Relaxed structures: P-4m2 AlInAs2(112) [zincblende (110)] on I4mm BaSrTi2O6(100) [perovskite (110)]

1 cell of AlInAs2(112) on 1 of BaSrTi2O6(100), with [1-10] along [010]; the film is strained by −4.6% and −4.7% in the plane and +3.8% along its normal. The learned potential PET-MAD placed the film on the substrate, for up to three pairs of terminations. DFT then relaxed up to 6 Å on each side of the interface, with the rest of the substrate held and the rest of the film rigid, and the same atoms of each slab alone.

The strained slab of P-4m2 AlInAs2(112) [zincblende (110)] alone (11 Al, 22 As and 11 In atoms), relaxed in r2SCAN+rVV10:
44
Lattice="5.5771 0 0 0 7.928 0 0 0 35.84" pbc="T T F"
As 1.584 4.026 6.74
As 1.356 7.806 6.957
In 2.782 1.918 7.554
Al 2.695 5.945 7.615
In 0.441 3.931 9.136
As 4.472 5.985 9.24
Al 0.376 7.891 9.218
As 4.5 1.877 9.46
As 1.677 0.029 11.326
Al 3.122 1.954 11.485
As 1.629 3.844 11.501
In 3.175 5.882 11.488
As 4.482 2.011 13.506
Al 0.361 3.915 13.608
In 0.41 7.876 13.606
As 4.479 5.816 13.709
As 1.694 3.978 15.662
In 3.199 1.916 15.763
Al 3.15 5.882 15.765
As 1.691 7.784 15.865
As 4.482 5.945 17.819
In 0.41 3.883 17.919
Al 0.361 7.849 17.921
As 4.479 1.823 18.022
As 1.694 7.913 19.975
Al 3.15 1.889 20.078
In 3.199 5.85 20.076
As 1.691 3.79 20.178
As 4.482 1.952 22.131
Al 0.361 3.856 22.234
In 0.41 7.818 22.232
As 4.479 5.758 22.335
As 1.641 3.917 24.322
In 3.184 1.877 24.354
Al 3.115 5.818 24.351
As 1.674 7.74 24.512
As 4.51 5.885 26.36
As 4.456 1.778 26.612
Al 0.362 7.811 26.616
In 0.439 3.819 26.685
Al 2.674 1.816 28.232
In 2.775 5.838 28.24
As 1.353 7.869 28.862
As 1.574 3.749 29.09
